Relaxed surfaces of WTe2S2O15 (Cc)

Miller indices refer to the conventional cell with roughly a = 27.1 Å, b = 5.1 Å, c = 7.1 Å, beta = 97.5°. A slab's termination, or an adsorbate's site, needn't be the most stable one. Unless it was free, the lattice is the bulk crystal's, which may come from another functional.

A (100) slab (30 O, 4 S, 4 Te and 2 W atoms), relaxed in r2SCAN+D4:
40
Lattice="5.1932 0 0 0 7.1428 0 0 0 26.2709" pbc="T T F"
O 0.23 1.796 7.41
O 4.963 5.367 7.41
O 2.719 1.798 7.594
O 2.474 5.369 7.594
S 1.424 1.797 8.158
S 3.77 5.369 8.158
O 1.276 0.558 9.171
O 1.273 3.038 9.168
O 3.917 4.129 9.171
O 3.92 6.61 9.168
Te 2.6 0.013 10.497
O 3.346 1.8 10.52
Te 2.594 3.584 10.497
O 1.847 5.372 10.52
O 1.302 0.434 11.814
O 1.29 3.166 11.81
O 3.892 4.006 11.814
O 3.904 6.737 11.81
W 5.172 0.098 13.135
O 4.625 1.816 13.135
W 0.021 3.669 13.135
O 0.568 5.387 13.135
O 1.298 0.433 14.46
O 1.293 3.165 14.457
O 3.895 4.005 14.46
O 3.9 6.736 14.457
Te 2.599 0.011 15.774
O 3.346 1.798 15.751
Te 2.594 3.582 15.774
O 1.847 5.37 15.751
O 1.277 0.555 17.102
O 1.272 3.036 17.101
O 3.916 4.126 17.102
O 3.921 6.607 17.101
S 1.424 1.795 18.113
S 3.769 5.367 18.113
O 2.719 1.798 18.677
O 2.474 5.369 18.677
O 0.231 1.795 18.861
O 4.963 5.366 18.861
